Relaxed structures: amorphous SiO2/HfO2 with an oxide layer of 75% Na and 25% Zr

Each slab has the added oxide between SiO2 below and HfO2 above. Learned potentials melted, quenched and relaxed it. DFT then relaxed only its middle, for up to 12 steps.

A slab (Hf24Na6O103Si24Zr2), relaxed in r2SCAN:
159
Lattice="10.5 0 0 0 10.5 0 0 0 28" pbc="T T F"
O 4.413 2.258 5.002
O 3.94 5.146 5.052
O 2.058 3.404 5.191
O 4.41 7.723 5.306
O 5.436 10.142 5.394
O 2.868 0.084 5.463
Si 3.628 3.621 5.536
O 1.858 6.798 5.462
O 9.622 7.086 5.51
O 0.536 1.276 5.7
O 7.02 7.79 5.668
Si 4.308 0.776 5.751
Si 3.434 6.524 5.788
O 0.703 9.109 5.881
O 10.113 3.799 6.032
Si 5.616 8.594 5.957
Si 0.883 2.815 6.12
O 7.891 5.193 6.141
Si 0.564 7.515 6.138
Si 1.424 10.497 6.199
Si 8.194 6.815 6.262
Si 8.693 3.921 6.805
O 8.135 2.381 6.853
O 3.928 3.719 7.125
O 4.317 1.161 7.343
O 3.536 6.479 7.398
O 1.507 2.741 7.636
O 5.439 8.671 7.574
O 0.491 7.145 7.735
O 1.609 0.13 7.821
O 8.406 7.182 7.842
O 6.822 0.281 7.871
Si 7.302 1.797 8.137
Si 4.563 2.6 8.08
O 6.127 2.892 8.177
O 8.848 4.271 8.366
Si 1.221 1.483 8.624
Si 6.03 9.64 8.725
Si 9.74 7.282 8.781
O 10.137 1.329 8.876
Si 3.721 7.079 9.093
Na 2.408 4.649 9.191
O 9.726 8.73 9.432
O 3.962 2.86 9.537
O 5.103 0.169 9.635
O 7.879 1.873 9.697
O 4.5 5.759 9.666
O 4.419 8.394 9.676
O 6.989 8.803 9.726
O 7.097 5.331 9.848
Si 8.643 4.877 9.888
O 9.698 6.164 9.91
O 2.002 1.385 9.995
O 2.267 7.143 10.006
Si 9.325 1.353 10.28
Si 5.735 5.472 10.739
Si 3.139 2.223 10.796
Si 9.453 8.944 11.005
Si 4.327 10.03 10.952
O 9.006 10.478 11.093
Si 6.631 8.331 11.246
O 9.076 4.199 11.258
O 2.815 9.491 11.29
O 10.248 2.021 11.36
Na 6.217 2.255 11.446
O 2.368 3.469 11.45
Si 2.001 8.074 11.395
O 4.033 1.139 11.607
O 6.012 6.878 11.58
O 0.412 8.582 11.626
O 5.484 4.299 11.744
O 8.214 8.188 11.782
O 5.588 9.434 11.872
Zr 0.548 3.581 12.381
Na 8.857 6.138 12.682
Na 0.661 0.232 12.754
O 2.351 7.425 12.805
O 0.51 5.404 13.075
O 0.981 2.294 13.763
Na 5.319 5.194 13.812
Zr 1.473 6.58 14.453
O 9.706 7.586 14.593
O 3.102 5.605 14.917
O 0.307 10.251 14.949
O 7.728 5.559 15.136
Si 9.051 6.38 15.531
Hf 1.04 1.524 15.627
O 10.416 5.462 15.589
O 5.436 3.962 15.806
O 2.052 3.242 16.179
Hf 10.138 8.925 16.245
O 1.423 7.679 16.337
O 10.002 2.373 16.491
Hf 3.655 4.472 16.456
O 2.282 0.349 16.718
O 8.674 7.344 16.805
O 8.622 10.11 16.794
Hf 6.805 4.874 17.037
Hf 0.15 4.113 17.118
O 5.403 0.829 17.327
O 5.101 5.961 17.348
O 5.37 8.809 17.448
O 8.881 4.997 17.692
O 1.935 5.3 17.656
Hf 3.743 10.162 17.77
Hf 7.027 9.998 17.863
O 6.765 3.313 18.175
O 10.46 8.422 18.341
O 3.856 3.372 18.383
Hf 1.649 7.281 18.431
O 3.274 8.415 18.704
Na 8.78 2.533 18.847
Hf 8.854 6.953 18.845
Hf 5.285 7.301 18.839
Hf 5.416 2.097 18.895
O 0.584 3.312 18.898
O 7.324 8.422 19.006
O 6.991 6.006 19.231
Hf 2.285 4.111 19.319
O 3.784 0.76 19.403
O 7.062 0.831 19.38
O 0.203 6.102 19.437
O 3.492 5.957 19.5
O 1.891 2.135 21.043
O 5.393 2.132 21.041
O 8.893 2.132 21.041
O 5.391 7.383 21.045
O 8.896 7.382 21.048
O 1.891 7.385 21.05
O 1.894 4.859 21.243
O 5.393 4.858 21.241
O 8.896 4.857 21.241
O 1.894 10.107 21.24
O 5.394 10.107 21.238
O 8.898 10.106 21.24
Hf 0.145 0.722 21.527
Hf 3.644 0.722 21.526
Hf 7.147 0.72 21.525
Hf 0.144 5.973 21.535
Hf 3.643 5.973 21.533
Hf 7.145 5.971 21.532
Hf 1.893 3.385 22.629
Hf 5.393 3.383 22.626
Hf 8.894 3.383 22.627
Hf 1.894 8.638 22.633
Hf 5.395 8.636 22.629
Hf 8.896 8.635 22.631
O 0.141 2.09 23
O 3.646 2.091 22.996
O 7.144 2.091 22.994
O 0.142 7.34 23.009
O 3.65 7.342 23.005
O 7.142 7.343 23
O 0.144 4.53 23.057
O 3.643 4.531 23.056
O 7.144 4.531 23.054
O 0.146 9.782 23.056
O 3.643 9.784 23.053
O 7.146 9.784 23.052

A slab (Hf24Na6O103Si24Zr2), relaxed in r2SCAN:
159
Lattice="10.5 0 0 0 10.5 0 0 0 29" pbc="T T F"
O 0.461 9.756 5.494
O 0.655 1.933 5.599
O 9.621 7.134 5.689
O 3.019 0.403 5.926
O 9.746 4.379 5.993
Si 1.363 0.512 6.103
Si 9.87 8.713 6.187
O 8.379 9.39 6.177
Si 10.28 2.947 6.584
Si 9.252 5.818 6.636
O 5.738 10.232 6.606
O 7.651 5.815 7.042
O 3.642 8.702 7.044
Si 4.124 10.233 6.984
O 8.962 2.128 7.122
O 4.944 6.432 7.12
Si 7.14 9.61 7.234
O 2.16 6.698 7.583
O 0.056 8.493 7.64
O 1.25 0.537 7.719
Si 6.43 6.566 7.834
Si 3.674 7.267 7.755
O 0.745 3.134 7.899
O 6.796 8.162 7.898
O 10.139 5.967 7.993
Si 0.728 7.141 8.235
O 7.773 0.113 8.347
O 4.055 0.388 8.477
Si 8.644 1.46 8.573
Si 0.999 1.764 8.756
O 10.047 1.282 9.384
O 7.74 2.518 9.426
O 6.143 5.999 9.356
O 3.961 7.389 9.35
Si 3.133 0.35 9.821
O 2.258 1.758 9.755
O 0.903 7.29 9.82
O 2.094 9.609 9.886
Si 5.058 6.676 10.362
Si 1.406 8.46 10.808
Si 7.272 2.66 10.997
O 6.107 1.56 11.138
O 3.947 0.269 11.183
Na 2.293 4.109 11.296
O 4.433 5.519 11.27
O 5.791 7.689 11.36
O 6.579 4.027 11.464
Na 8.347 10.277 11.5
O 0.117 9.057 11.603
O 8.543 2.15 11.85
O 2.428 7.787 11.861
O 0.728 2.682 11.985
Si 5.225 0.655 12.138
Si 5.229 4.477 12.329
O 6.268 9.917 12.329
Si 9.95 2.187 12.746
O 4.008 3.554 12.699
Si 5.837 8.429 12.811
O 10.066 0.555 13.138
Na 2.508 1.808 13.105
Si 0.11 9.554 13.192
Si 2.726 8.178 13.436
O 4.626 1.056 13.522
O 4.349 8.491 13.473
O 5.873 5.26 13.628
O 1.689 9.494 13.647
O 7.019 7.914 13.761
O 9.624 8.55 13.987
O 9.619 2.949 14.11
O 2.408 7.119 14.547
Na 3.135 4.995 14.585
O 6.205 2.958 14.777
Si 8.167 8.393 14.864
Si 6.235 4.531 15.091
O 2.793 2.655 15.243
O 7.829 9.832 15.441
Zr 4.715 1.783 15.467
O 7.723 4.764 15.791
Na 0.439 7.609 15.77
Zr 9.268 3.259 16.029
O 8.361 7.288 15.998
Na 4.117 8.13 15.98
O 4.563 10.434 16.008
O 0.841 4.492 16.052
O 5.039 5.042 16.075
Si 1.783 3.16 16.387
O 8.289 1.791 16.723
O 0.579 2.149 16.865
O 10.299 9.522 16.915
Hf 8.385 10.374 17.331
O 5.428 2.023 17.446
O 2.69 3.904 17.56
Hf 8.065 5.929 17.612
O 6.219 7.017 17.743
O 2.835 9.271 17.702
O 2.809 1.352 17.804
O 2.873 6.476 17.839
O 10.088 6.7 17.776
Hf 1.109 0.105 18.012
Hf 4.491 0.1 18.039
O 9.408 4.205 17.988
O 6.408 9.925 17.98
Hf 1.102 5.344 18.136
Hf 4.768 5.456 18.122
O 6.671 4.529 18.352
O 9.767 0.762 18.608
Hf 6.164 2.769 19.198
O 8.363 9.148 19.15
Hf 9.892 2.584 19.313
Hf 2.834 2.707 19.334
Hf 2.881 7.993 19.296
Hf 6.414 8.277 19.31
Hf 9.957 7.965 19.369
O 1.081 3.917 19.5
O 4.455 3.986 19.468
O 1.072 9.16 19.486
O 4.569 9.171 19.558
O 7.97 2.042 19.746
O 8.144 6.645 19.653
O 1.21 1.433 19.81
O 4.578 1.421 19.79
O 1.167 6.614 19.803
O 4.631 6.696 19.775
O 2.849 2.615 21.436
O 6.351 2.616 21.436
O 9.852 2.614 21.439
O 2.852 7.865 21.434
O 6.354 7.867 21.433
O 9.854 7.867 21.432
O 2.851 0.088 21.629
O 6.353 0.09 21.63
O 9.851 0.087 21.632
O 2.852 5.339 21.632
O 6.349 5.338 21.631
O 9.848 5.338 21.633
Hf 1.101 1.202 21.92
Hf 4.602 1.203 21.918
Hf 8.103 1.203 21.922
Hf 1.1 6.452 21.916
Hf 4.601 6.454 21.918
Hf 8.099 6.452 21.919
Hf 2.85 3.866 23.021
Hf 6.348 3.866 23.021
Hf 9.85 3.866 23.023
Hf 2.851 9.116 23.018
Hf 6.352 9.117 23.018
Hf 9.851 9.114 23.02
O 1.101 2.57 23.393
O 4.6 2.57 23.391
O 8.102 2.571 23.393
O 1.101 5.012 23.444
O 4.6 5.012 23.445
O 8.097 5.012 23.447
O 1.1 7.82 23.387
O 4.603 7.822 23.389
O 8.101 7.821 23.39
O 1.102 10.261 23.446
O 4.601 10.262 23.443
O 8.1 10.263 23.448

A slab (Hf24Na6O103Si24Zr2), relaxed in r2SCAN:
159
Lattice="10.5 0 0 0 10.5 0 0 0 29" pbc="T T F"
O 3.448 8.718 5.461
O 0.634 7.739 5.615
O 6.03 9.548 5.59
O 8.596 8.468 5.949
O 4.009 0.845 6.057
O 7.993 0.663 6.222
Si 2.166 7.961 6.186
Si 4.506 9.771 6.172
O 9.42 3.087 6.34
O 9.349 5.873 6.432
O 2.666 6.396 6.413
Si 7.485 9.611 6.363
O 3.148 3.468 6.524
Si 9.773 7.464 6.505
O 10.472 0.589 6.606
Si 9.185 1.55 6.9
Si 3.411 1.947 7.119
Si 9.834 4.478 7.146
Si 2.521 4.906 7.121
O 0.948 4.583 7.294
O 1.863 9.152 7.301
Si 1.078 0.036 7.662
O 2.069 1.305 7.778
O 4.611 9.432 7.769
O 7.209 9.273 7.926
O 10.144 7.732 8.082
O 4.399 2.02 8.417
O 8.902 1.745 8.5
O 3.348 5.159 8.478
O 9.188 4.302 8.634
Si 5.838 8.989 8.724
O 0.243 10.16 9.002
O 5.655 7.423 9.112
Si 10.411 8.623 9.392
Si 8.929 3.005 9.49
Si 4.039 1.89 10.061
Si 3.47 4.893 10.06
O 1.197 7.921 10.103
O 5.997 9.866 10.087
O 9.111 8.495 10.326
O 3.299 3.306 10.422
O 7.672 3.239 10.496
O 4.93 5.325 10.516
Si 5.794 6.749 10.633
O 2.957 0.801 10.724
O 9.935 2.557 10.746
O 7.429 6.386 10.712
O 2.114 5.492 10.825
O 5.384 1.671 10.951
Si 1.142 6.754 11.217
Si 6.365 0.372 11.283
Si 8.655 7.249 11.284
O 7.93 0.857 11.351
O 10.06 6.338 11.425
Si 8.504 2.34 11.614
Na 1.317 3.269 11.819
O 5.221 7.563 11.813
Si 2.707 0.336 12.296
O 1.738 7.327 12.604
O 8.186 7.973 12.644
O 1.325 9.997 12.608
O 6.223 10.45 12.824
O 3.814 9.852 12.861
O 8.662 2.903 13.081
O 2.697 1.751 13.151
Si 1.278 8.614 13.529
Na 4.081 7.081 13.605
Si 5.109 9.862 13.876
O 10.289 8.335 14.044
Na 5.851 2.554 14.051
Si 8.706 8.01 14.163
O 0.866 2.962 14.425
Si 2.328 2.277 14.684
O 5.37 8.541 14.658
O 8.431 6.521 14.752
O 2.224 8.539 14.801
O 4.895 0.643 14.93
Zr 9.376 2.534 14.946
O 7.604 1.704 15.241
O 8.145 9.126 15.177
O 3.362 3.369 15.284
O 6.013 4.475 15.285
O 2.289 1.049 15.761
Na 1.279 4.772 15.982
O 9.923 0.946 16.11
Hf 7.616 5.375 16.083
O 3.412 6.178 16.052
Hf 7.943 0.153 16.394
O 9.069 3.94 16.365
Hf 4.479 4.574 16.603
Hf 2.402 7.872 16.695
Zr 4.384 0.713 16.849
Na 5.414 7.99 16.756
O 3.598 9.446 17.125
Hf 1.02 0.646 17.349
O 0.902 2.907 17.396
O 6.012 5.82 17.404
O 0.818 6.553 17.377
O 0.809 9.178 17.377
O 6.204 10.171 17.366
O 5.171 2.668 17.522
O 8.43 6.508 17.557
O 8.71 9.691 18.049
O 8.053 1.814 18.134
Hf 9.757 7.924 18.184
O 2.826 1.176 18.382
Hf 9.579 3.104 18.376
O 2.962 4.458 18.438
O 3.083 7.353 18.595
O 8.075 4.269 19.033
Hf 6.479 2.706 19.09
Hf 2.028 2.849 19.147
Hf 1.776 6.103 19.141
O 0.266 1.428 19.235
Hf 7.052 6.136 19.179
Hf 7.001 9.497 19.238
O 5.761 7.949 19.513
Na 3.219 9.415 19.479
O 0.454 4.28 19.609
O 8.254 7.829 19.623
O 5.851 0.829 19.697
O 5.674 4.476 19.718
O 0.45 7.636 19.71
O 1.684 2.647 21.289
O 6.934 2.637 21.29
O 1.687 6.136 21.284
O 6.936 6.139 21.287
O 1.686 9.639 21.288
O 6.937 9.633 21.289
O 4.409 2.637 21.483
O 9.657 2.642 21.48
O 4.411 6.137 21.48
O 9.66 6.139 21.477
O 4.41 9.636 21.48
O 9.662 9.642 21.483
Hf 0.275 0.892 21.773
Hf 5.525 0.886 21.774
Hf 0.277 4.391 21.77
Hf 5.526 4.388 21.773
Hf 0.277 7.888 21.768
Hf 5.529 7.886 21.773
Hf 2.94 2.638 22.872
Hf 8.191 2.639 22.873
Hf 2.941 6.136 22.869
Hf 8.194 6.137 22.87
Hf 2.942 9.635 22.871
Hf 8.192 9.637 22.872
O 1.648 0.894 23.242
O 6.897 0.887 23.243
O 1.649 4.394 23.246
O 6.9 4.391 23.243
O 1.65 7.888 23.24
O 6.901 7.888 23.247
O 4.088 0.885 23.296
O 9.338 0.89 23.298
O 4.091 4.387 23.297
O 9.341 4.389 23.296
O 4.09 7.886 23.297
O 9.342 7.887 23.293

A slab (Hf24Na6O103Si24Zr2), relaxed in r2SCAN:
159
Lattice="10.5 0 0 0 10.5 0 0 0 28" pbc="T T F"
O 0.962 0.732 5.115
O 6.463 9.793 5.062
O 8.982 10.395 5.122
O 3.79 0.089 5.343
O 8.366 7.775 5.3
O 9.45 2.54 5.363
O 7.145 3.904 5.443
Si 7.912 9.303 5.641
Si 9.97 1.032 5.723
O 9.337 5.275 5.673
O 4.889 5.607 5.746
O 4.597 8.189 5.79
Si 5.062 9.721 5.9
Si 2.286 0.317 5.979
O 4.737 3.018 5.986
Si 8.681 3.822 6.01
Si 5.747 4.28 6.177
Si 9.066 6.73 6.354
Si 4.341 6.861 6.651
O 0.046 7.358 6.684
O 1.889 9.407 6.691
O 2.49 1.681 6.853
O 2.732 6.909 6.996
Si 3.699 2.698 7.175
Si 1.471 7.931 7.248
O 9.979 0.842 7.339
O 7.829 9.237 7.274
O 5.452 10.163 7.439
O 8.748 3.639 7.63
O 8.011 6.479 7.614
O 3.157 4.156 7.716
O 6.177 4.528 7.728
O 5.326 6.929 7.96
Si 6.609 5.971 8.335
Si 6.807 9.943 8.329
O 4.516 2.015 8.394
O 0.675 4.201 8.354
O 7.645 0.792 8.738
Si 9.282 0.807 8.792
Si 9.728 3.679 8.905
O 1.157 8.11 8.873
Si 2.16 3.982 9.037
O 9.754 9.937 9.487
O 9.719 2.177 9.55
O 2.37 2.453 9.657
O 6.314 9.246 9.723
Si 3.869 1.762 9.807
O 6.988 6.037 9.908
Si 10.433 8.54 9.922
O 4.176 0.2 10.039
O 9.192 4.684 10.026
O 9.332 7.357 10.029
O 2.511 4.992 10.259
Si 8.506 6.058 10.572
Na 2.774 7.741 10.762
O 4.713 2.628 10.882
Si 5.388 9.961 10.909
O 0.65 8.786 11.334
Na 7.267 2.301 11.753
O 4.353 9.032 11.829
O 6.274 0.261 11.95
Si 2.43 5.003 11.951
O 8.482 5.935 12.172
O 0.845 4.867 12.265
O 3.249 1.044 12.386
Si 4.135 2.418 12.399
O 3.039 6.343 12.508
O 3.143 3.685 12.641
O 0.083 0.511 12.76
Si 0.553 9.456 12.874
O 9.229 2.894 13.015
Si 3.557 10.039 12.969
Zr 9.747 4.806 13.344
O 2.155 9.328 13.252
O 5.346 2.376 13.404
Na 4.909 7.118 13.505
Si 9.687 1.481 13.766
O 10.313 8.543 13.91
O 8.303 0.679 14.014
O 4.487 10.085 14.232
Zr 6.307 0.601 14.366
Na 1.631 7.182 14.445
Na 4.309 3.85 14.734
O 0.074 1.942 15.026
O 10.367 5.554 15.02
Na 8.489 8.646 15.04
O 5.403 5.695 15.109
O 6.262 1.985 15.742
O 6.54 9.53 15.666
O 1.579 0.274 16.904
O 1.393 3.936 16.872
O 1.399 7.391 16.866
O 4.086 7.513 16.935
O 9.507 0.284 16.998
Hf 0.321 2.1 17.024
O 9.408 3.776 16.988
O 4.072 3.857 16.969
Hf 5.245 5.709 16.974
O 9.394 7.592 16.963
Hf 0.145 5.587 17.076
O 4.533 0.426 17.252
Hf 5.462 9.03 17.26
Hf 0.385 9.15 17.338
Hf 5.446 2.381 17.448
O 6.581 7.121 17.544
O 6.538 4.269 17.712
Hf 2.919 0.39 18.518
Hf 8.237 3.738 18.547
Hf 2.715 3.929 18.517
Hf 2.794 7.349 18.527
Hf 8.211 7.555 18.532
O 7.039 9.373 18.506
Hf 8.332 0.397 18.587
O 7.062 1.942 18.56
O 1.73 2.114 18.596
O 1.532 5.654 18.702
O 9.183 5.659 18.842
O 1.711 9.12 18.823
O 9.578 2.11 18.984
O 4.112 5.665 18.953
O 4.218 9.076 19.031
O 9.565 9.151 19.037
O 4.17 2.204 19.08
O 3.052 0.393 20.68
O 8.305 0.399 20.666
O 3.053 3.883 20.686
O 8.305 3.895 20.666
O 3.055 7.381 20.679
O 8.307 7.393 20.663
O 0.33 0.395 20.875
O 5.575 0.395 20.863
O 0.33 3.893 20.878
O 5.577 3.893 20.869
O 0.333 7.396 20.87
O 5.579 7.391 20.859
Hf 4.458 2.143 21.165
Hf 9.714 2.145 21.157
Hf 4.46 5.641 21.164
Hf 9.716 5.645 21.154
Hf 4.462 9.141 21.157
Hf 9.717 9.145 21.154
Hf 7.046 0.396 22.248
Hf 7.048 7.394 22.245
Hf 1.798 0.391 22.266
Hf 1.796 3.89 22.27
Hf 7.049 3.895 22.251
Hf 1.797 7.39 22.264
O 3.089 2.135 22.644
O 8.336 2.149 22.623
O 3.088 5.639 22.639
O 8.337 5.649 22.617
O 3.089 9.136 22.627
O 8.336 9.146 22.615
O 0.645 2.142 22.695
O 5.897 2.145 22.685
O 0.645 5.645 22.691
O 5.898 5.648 22.685
O 0.646 9.143 22.692
O 5.897 9.145 22.678

A slab (Hf24Na6O103Si24Zr2), relaxed in r2SCAN:
159
Lattice="10.5 0 0 0 10.5 0 0 0 29" pbc="T T F"
O 3.967 4.629 5.378
O 3.258 1.998 5.613
O 1.226 3.705 5.669
O 4.621 7.228 5.711
Si 2.859 3.557 5.973
O 6.643 5.344 6.041
Si 5.016 5.669 6.125
O 9.648 1.973 6.442
O 9.304 4.615 6.421
O 6.356 9.007 6.375
O 3.869 9.921 6.43
O 8.404 7.239 6.479
Si 4.815 8.59 6.645
O 8.76 9.915 6.602
Si 10.417 3.417 6.652
Si 8.084 5.656 6.806
Si 3.644 0.997 6.86
Si 7.81 8.662 7.008
Si 8.967 0.831 7.39
O 5.014 1.647 7.449
O 2.965 3.715 7.584
O 4.716 5.544 7.703
O 7.546 1.38 7.949
O 2.458 1.23 8.002
O 0.539 3.223 8.171
O 4.599 8.04 8.174
O 8.011 5.58 8.434
O 2.336 6.853 8.358
Si 2.073 2.758 8.537
Si 6.07 1.26 8.596
Si 3.93 6.607 8.601
O 7.625 8.585 8.641
O 9.85 0.458 8.685
O 5.637 10.237 8.964
O 10.43 6.488 9.158
O 0.984 8.976 9.25
Si 1.257 7.39 9.437
O 5.933 2.52 9.639
Si 8.972 5.931 9.694
Si 0.02 10.094 9.864
O 2.12 3.051 10.093
O 4.096 6.129 10.145
Si 7.954 8.569 10.207
Na 10.038 2.531 10.29
O 8.203 7.011 10.596
O 9.314 9.357 10.606
O 9.103 4.627 10.71
Na 4.602 9.849 10.834
O 0.752 0.613 10.873
O 1.887 7.223 10.941
Si 5.68 2.861 11.164
O 6.924 9.163 11.303
Si 3.136 6.306 11.454
O 4.178 3.105 11.634
Si 2.608 3.347 11.614
O 6.584 4.154 11.569
Si 8.164 4.178 12
O 2.442 4.919 11.967
O 6.112 1.573 12.061
O 8.539 2.546 12.202
O 2.997 0.056 12.309
Si 1.556 0.681 12.36
O 1.685 2.387 12.539
O 4.1 6.956 12.566
Si 7.335 9.174 12.903
Si 7.376 1.716 13.059
O 8.586 8.322 13.316
O 8.327 4.889 13.399
O 0.528 0.109 13.467
O 7.709 0.196 13.458
O 5.865 8.763 13.487
Si 5.022 7.4 13.838
Na 4.17 10.21 14.196
O 7.003 2.55 14.385
O 5.985 6.285 14.504
Zr 10.171 9.016 14.501
O 0.368 7.176 14.563
Na 0.401 3.423 14.847
Hf 7.045 4.509 14.995
O 4.084 7.825 15.06
O 1.17 9.187 15.995
O 8.928 9.424 16.021
Na 7.541 0.871 16.054
O 1.62 2.157 16.274
O 5.429 4.588 16.337
O 4.015 0.131 16.43
O 8.31 4.334 16.357
Hf 1.019 6.856 16.376
O 0.834 4.901 16.476
Zr 4.856 6.682 16.614
Hf 2.039 0.336 16.689
O 6.409 9.649 16.971
O 2.883 6.607 17.095
Si 4.918 9.823 17.548
O 6.76 7.137 17.577
O 10.076 7.43 17.703
Hf 8.175 8.658 17.691
O 6.743 2.268 17.827
O 10.1 2.378 17.796
O 4.236 8.383 17.851
Hf 1.228 3.597 17.977
O 3.353 3.014 18.107
Hf 8.548 3.494 18.239
Hf 5.253 3.723 18.204
O 2.067 0.245 18.611
O 4.708 5.659 18.643
O 4.945 0.218 18.932
O 9.893 4.727 18.961
O 8.129 10.187 18.963
O 6.947 4.619 19.082
O 1.742 5.496 19.121
Hf 3.182 6.987 19.272
Na 10.289 0.8 19.492
Hf 6.831 1.094 19.544
Hf 6.575 6.495 19.544
Hf 10.447 6.525 19.526
Hf 3.222 1.561 19.565
O 8.418 7.461 19.778
O 8.312 2.381 19.984
O 5.094 2.542 19.997
O 1.571 2.608 19.958
O 1.49 7.884 19.969
O 5.01 7.668 20.104
O 3.242 1.286 21.646
O 6.739 1.288 21.644
O 10.237 1.285 21.641
O 3.241 6.536 21.644
O 6.735 6.536 21.646
O 10.24 6.535 21.641
O 3.243 3.813 21.837
O 6.736 3.814 21.838
O 10.241 3.811 21.836
O 3.242 9.062 21.837
O 6.737 9.064 21.836
O 10.239 9.063 21.836
Hf 1.492 2.697 22.124
Hf 4.989 2.696 22.128
Hf 8.488 2.697 22.126
Hf 1.49 7.948 22.123
Hf 4.99 7.946 22.127
Hf 8.489 7.948 22.125
Hf 3.242 0.032 23.228
Hf 6.74 0.033 23.228
Hf 10.241 0.035 23.226
Hf 3.241 5.282 23.228
Hf 6.739 5.282 23.23
Hf 10.241 5.283 23.225
O 1.486 1.328 23.598
O 4.993 1.327 23.604
O 8.492 1.327 23.601
O 1.487 6.577 23.595
O 4.989 6.575 23.602
O 8.491 6.574 23.596
O 1.492 9.387 23.649
O 1.493 4.135 23.651
O 4.988 4.132 23.659
O 8.489 4.133 23.652
O 4.99 9.384 23.655
O 8.489 9.385 23.651

A slab (Hf24Na6O103Si24Zr2), relaxed in r2SCAN:
159
Lattice="10.5 0 0 0 10.5 0 0 0 29" pbc="T T F"
O 2.502 4.258 5.375
O 5.231 5.897 5.597
O 10.445 3.09 5.793
Si 3.899 4.96 6.024
O 7.493 2.953 6.218
O 7.966 6.501 6.253
Si 1.437 3.488 6.388
O 4.702 3.563 6.352
Si 9.06 3.06 6.733
Si 6.396 6.218 6.741
O 0.376 6.528 6.766
O 3.147 6.063 6.997
O 2.119 2.193 7.052
Si 6.14 3.351 7.101
Si 9.309 6.097 7.136
O 9.16 4.525 7.378
O 5.918 7.503 7.596
O 1.319 4.409 7.748
O 6.425 4.864 7.678
Si 1.668 5.991 7.687
O 9.197 1.808 7.767
O 5.834 2.175 8.171
O 5.696 10.062 8.335
O 3.481 0.656 8.416
Si 2.323 1.757 8.604
O 9.209 6.753 8.585
Si 5.029 0.92 8.835
Si 6.169 8.598 8.756
O 7.749 8.847 8.947
O 0.892 1.212 9.126
Si 9.854 1.72 9.249
O 1.892 6.64 9.167
Na 2.9 8.797 9.222
O 2.938 2.856 9.646
Si 8.674 7.768 9.751
O 10.02 3.159 9.951
O 5.162 8.241 9.959
O 9.892 8.667 10.287
O 9.27 0.692 10.369
O 4.89 1.328 10.39
O 7.951 4.49 10.458
O 5.214 3.888 10.653
O 0.008 5.625 10.726
Si 4.103 2.713 10.809
Si 1.491 6.323 10.768
Si 9.509 4.341 10.928
O 7.765 7.157 10.946
O 1.585 7.901 11.08
Si 9.986 9.958 11.269
Si 6.672 4.037 11.392
Si 5.155 8.903 11.478
O 3.62 9.483 11.569
O 6.269 10.02 11.67
O 2.479 5.664 11.823
O 1.038 10.186 11.761
O 7.041 2.608 12.031
Si 2.131 9.004 12.1
O 3.457 2.588 12.271
O 6.503 5.271 12.417
Si 6.992 6.847 12.402
O 5.505 7.629 12.393
O 9.557 4.007 12.511
O 9.027 9.872 12.529
Zr 7.563 0.753 12.622
O 2.367 8.345 13.521
O 7.795 7.143 13.699
Si 2.815 2.713 13.78
Zr 2.965 6.235 13.86
O 1.506 1.815 13.984
O 9.173 1.756 14.015
Si 9.291 3.415 13.997
O 2.735 4.248 14.266
O 6.798 0.578 14.366
O 7.871 3.696 14.74
O 3.862 1.918 14.795
O 4.657 6.452 14.788
Na 3.261 10.099 14.815
Na 6.674 5.502 14.92
Na 7.085 8.741 14.954
O 10.417 3.702 15.099
Hf 0.305 1.637 15.64
Hf 7.417 1.948 15.725
O 2.463 6.883 15.722
O 5.611 3.541 15.948
O 5.038 8.58 16.007
Si 4.596 2.306 16.176
Si 4.034 7.212 16.215
O 1.605 0.241 16.372
O 8.979 0.715 16.432
O 5.566 1.048 16.556
Na 2.105 4.695 16.881
Na 9.168 4.576 17.2
O 0.471 2.709 17.34
O 4.348 5.986 17.345
O 3.695 2.847 17.435
O 7.163 5.727 17.485
O 7.439 2.974 17.601
O 7.417 8.459 17.55
O 3.478 8.25 17.674
Hf 5.506 9.566 17.783
Hf 5.766 4.497 17.91
O 0.231 8.797 17.905
Hf 2.075 9.786 18.065
Hf 8.888 9.8 18.086
O 3.999 0.188 18.523
O 7.006 0.225 18.606
O 1.944 6.108 18.959
O 9.25 6.168 18.977
Hf 7.383 7.019 19.095
O 1.751 0.871 19.24
O 9.361 0.89 19.21
Hf 3.561 1.999 19.297
Hf 7.556 2.007 19.318
Hf 0.32 2.35 19.261
Hf 3.761 6.958 19.273
Hf 0.344 7.258 19.311
O 5.571 5.803 19.535
O 5.506 8.418 19.512
O 5.546 2.983 19.558
O 2.095 3.331 19.771
O 9.078 3.351 19.782
O 2.106 8.547 19.809
O 8.925 8.582 19.768
O 0.303 2.098 21.393
O 3.801 2.098 21.393
O 7.303 2.1 21.392
O 0.304 7.348 21.395
O 3.802 7.348 21.396
O 7.306 7.349 21.395
O 0.309 4.625 21.589
O 3.808 4.624 21.589
O 7.308 4.627 21.587
O 0.307 9.874 21.589
O 3.807 9.874 21.589
O 7.307 9.875 21.586
Hf 2.057 3.51 21.879
Hf 5.558 3.511 21.876
Hf 9.058 3.512 21.877
Hf 2.056 8.76 21.88
Hf 5.557 8.762 21.878
Hf 9.057 8.761 21.879
Hf 0.307 0.847 22.977
Hf 3.808 0.847 22.977
Hf 7.308 0.847 22.975
Hf 0.309 6.096 22.979
Hf 3.809 6.095 22.979
Hf 7.309 6.096 22.978
O 5.555 2.141 23.348
O 9.055 2.141 23.348
O 2.054 2.14 23.352
O 2.06 4.948 23.404
O 5.56 4.949 23.403
O 9.058 4.95 23.402
O 2.054 7.39 23.354
O 5.555 7.391 23.351
O 9.057 7.391 23.352
O 2.058 10.198 23.403
O 5.559 10.2 23.402
O 9.057 10.199 23.402
